Relaxed surfaces of HfIrAs (Pnma)

Miller indices refer to the conventional cell with roughly a = 6.5 Å, b = 3.9 Å, c = 7.5 Å. A slab's termination, or an adsorbate's site, needn't be the most stable one. Unless it was free, the lattice is the bulk crystal's, which may come from another functional.

A (210) slab (20 As, 20 Hf and 20 Ir atoms), relaxed in r2SCAN+rVV10 with the first 20 atoms held:
60
Lattice="7.538 0 0 0 10.238 0 0 0 26.3581" pbc="T T F"
Hf 1.378 4.478 11.152
Hf 2.391 9.597 11.152
As 0.91 1.787 11.31
As 2.859 6.906 11.31
As 4.679 3.332 12.532
As 6.628 8.451 12.532
Hf 5.147 0.641 12.69
Hf 6.16 5.76 12.69
Ir 7.041 2.869 13.09
Ir 4.266 7.988 13.09
Ir 0.497 0.161 13.268
Ir 3.272 5.28 13.268
Hf 2.391 2.389 13.668
Hf 1.378 7.508 13.668
As 0.91 4.817 13.826
As 2.859 9.936 13.826
As 6.628 1.243 15.048
As 4.679 6.362 15.048
Hf 5.147 3.671 15.206
Hf 6.16 8.79 15.206
As 6.567 2.676 7.293
As 4.74 7.795 7.293
Hf 6.036 0.063 7.81
Hf 5.271 5.182 7.81
As 2.77 4.256 7.898
As 0.999 9.375 7.898
Ir 4.226 2.316 8.348
Ir 7.081 7.435 8.348
Ir 0.438 4.449 8.495
Ir 3.331 9.568 8.495
Hf 1.532 1.79 8.675
Hf 2.237 6.909 8.675
As 4.714 0.465 10.117
As 6.593 5.584 10.117
Hf 6.138 2.824 10.182
Ir 4.122 4.998 10.219
Hf 5.169 7.943 10.182
Ir 7.185 10.117 10.219
Ir 3.197 2.359 10.871
Ir 0.572 7.478 10.871
Ir 4.341 0.671 15.487
Ir 6.966 5.79 15.487
Ir 0.353 3.151 16.139
Ir 3.416 8.27 16.139
Hf 1.4 0.205 16.176
As 2.824 2.565 16.241
Hf 2.369 5.324 16.176
As 0.945 7.684 16.241
Hf 6.006 1.24 17.683
Hf 5.301 6.359 17.683
Ir 4.207 3.699 17.863
Ir 7.1 8.818 17.863
Ir 3.312 0.714 18.01
Ir 0.457 5.833 18.01
Hf 1.502 2.967 18.548
As 6.539 3.893 18.46
Hf 2.267 8.086 18.548
As 4.768 9.012 18.46
As 0.971 0.354 19.065
As 2.798 5.473 19.065

A (112) slab (20 As, 20 Hf and 20 Ir atoms), relaxed in r2SCAN+rVV10 with the first 18 atoms held:
60
Lattice="7.6347 0 0 -3.5718 10.117 0 0 0 26.3659" pbc="T T F"
Ir -0.479 4.929 11.324
As 1.118 6.87 11.267
As -1.683 9.447 11.31
As 5.746 0.67 12.542
Ir 4.541 5.188 12.528
As 2.945 3.247 12.585
Hf 0.352 2.406 12.822
Hf -1.122 7.34 12.962
Ir 1.74 8.38 13.121
Ir -3.28 9.604 13.245
Hf 3.154 0.527 13.404
Hf 1.68 5.46 13.544
Ir 5.125 2.679 13.838
As -0.913 4.62 13.781
As 3.92 7.197 13.824
Ir 2.51 2.937 15.041
As 0.913 0.997 15.099
As 0.143 8.537 15.056
As 3.64 1.83 7.045
As 2.271 5.075 7.423
As -0.752 7.595 7.451
Ir 0.814 9.731 7.785
Hf 4.339 6.695 7.991
Hf 6.336 1.695 8.166
Ir 1.69 2.724 8.211
Ir 4.522 3.757 8.368
As 3.262 9.11 8.418
Hf -0.365 5.027 8.487
Hf -1.747 10.091 8.542
Ir 1.573 7.152 8.75
Ir -1.057 7.416 10.013
As 0.162 2.852 10.125
As 5 5.475 10.153
Hf 2.373 4.63 10.274
Hf 0.918 9.641 10.341
Ir 7.115 0.413 10.511
Ir 2.464 1.687 10.684
Hf 5.061 2.765 10.849
Hf 3.671 7.749 10.955
Hf 5.995 0.117 15.411
Hf 4.605 5.101 15.517
Ir -0.433 6.18 15.682
Ir 2.551 7.453 15.855
Hf -2.458 8.343 16.025
Hf -0.341 3.236 16.092
As 4.666 2.392 16.213
As 1.87 5.014 16.241
Ir 3.089 0.451 16.353
Ir 0.459 0.714 17.615
Hf 0.206 7.892 17.824
Hf 2.396 2.84 17.879
As 2.833 8.874 17.948
Ir 5.144 4.11 17.998
Ir 0.342 5.143 18.155
Hf 3.331 6.171 18.2
Hf 5.327 1.172 18.375
Ir -2.354 8.253 18.581
As 2.783 0.272 18.915
As -0.239 2.792 18.943
As -1.608 6.037 19.321

A (100) slab (16 As, 16 Hf and 16 Ir atoms), relaxed in r2SCAN+rVV10 with the first 20 atoms held:
48
Lattice="7.538 0 0 0 7.8764 0 0 0 27.7171" pbc="T T F"
Ir 7.041 2.954 11.521
Ir 7.041 6.892 11.521
As 0.91 0.985 12.2
As 4.679 2.954 12.247
As 0.91 4.923 12.2
As 4.679 6.892 12.247
Ir 3.272 0.985 12.925
Ir 3.272 4.923 12.925
Hf 6.16 0.985 13.677
Hf 6.16 4.923 13.677
Hf 1.378 2.954 14.041
Hf 1.378 6.892 14.041
Ir 4.266 2.954 14.792
Ir 4.266 6.892 14.792
As 2.859 0.985 15.47
As 6.628 2.954 15.517
As 2.859 4.923 15.47
As 6.628 6.892 15.517
Ir 0.497 0.985 16.196
Ir 0.497 4.923 16.196
As 3.51 0.986 7.122
Hf 1.462 2.609 7.9
Hf 1.463 7.239 7.898
As 2.776 4.924 8.578
Ir 4.047 2.856 8.699
Ir 4.049 6.992 8.699
As 6.528 3.001 8.861
As 6.53 6.847 8.859
Ir 0.467 0.985 9.632
Ir 0.549 4.923 9.63
Hf 5.195 0.984 10.314
Hf 5.17 4.926 10.363
Hf 2.414 2.954 10.76
Hf 2.411 6.893 10.76
Hf 5.124 0.984 16.957
Hf 5.127 4.921 16.958
Hf 2.343 2.954 17.403
Hf 2.368 6.889 17.354
Ir 7.072 2.953 18.085
Ir 6.989 6.892 18.087
As 1.01 0.938 18.857
As 1.008 4.968 18.858
Ir 3.491 1.083 19.018
Ir 3.489 4.822 19.018
As 4.762 6.891 19.139
Hf 6.076 1.329 19.817
Hf 6.075 4.575 19.819
As 4.028 2.952 20.595

A (110) slab (16 As, 16 Hf and 16 Ir atoms), relaxed in r2SCAN+rVV10:
48
Lattice="7.538 0 0 0 7.6347 0 0 0 28.5197" pbc="T T F"
As 4.727 1.089 7.519
As 1.073 2.584 7.855
Ir 7.136 0.712 8.327
Hf 2.297 0.131 8.523
Hf 6.06 3.292 8.59
As 6.561 5.918 8.842
Ir 3.215 2.547 9.078
Ir 4.231 5.23 9.586
Hf 1.368 4.497 9.847
Hf 5.137 0.341 10.148
Ir 0.501 7.241 10.588
Ir 7.045 2.352 10.852
As 2.84 6.658 10.941
As 4.653 3.027 10.961
Hf 2.303 1.66 11.478
Hf 6.129 5.222 11.718
Ir 3.192 4.54 12.365
As 0.837 3.76 12.466
As 6.644 0.221 12.558
Ir 4.259 7.17 12.904
Hf 1.338 6.472 13.332
Hf 5.16 2.383 13.513
Ir 0.501 1.697 14.097
As 2.847 1.082 14.238
As 4.691 5.013 14.282
Ir 7.037 4.397 14.422
Hf 2.378 3.711 15.007
Hf 6.2 7.257 15.187
Ir 3.279 6.559 15.615
As 0.894 5.874 15.962
As 6.701 2.334 16.053
Ir 4.346 1.555 16.155
Hf 1.409 0.872 16.802
Hf 5.235 4.434 17.042
As 2.885 3.068 17.559
As 4.698 7.071 17.578
Ir 0.493 3.743 17.668
Ir 7.037 6.488 17.931
Hf 2.402 5.754 18.372
Hf 6.17 1.597 18.673
Ir 3.307 0.864 18.934
Ir 4.323 3.548 19.442
As 0.977 0.177 19.678
Hf 1.478 2.802 19.929
Hf 5.241 5.963 19.997
Ir 0.402 5.382 20.192
As 6.465 3.51 20.664
As 2.811 5.006 21.001
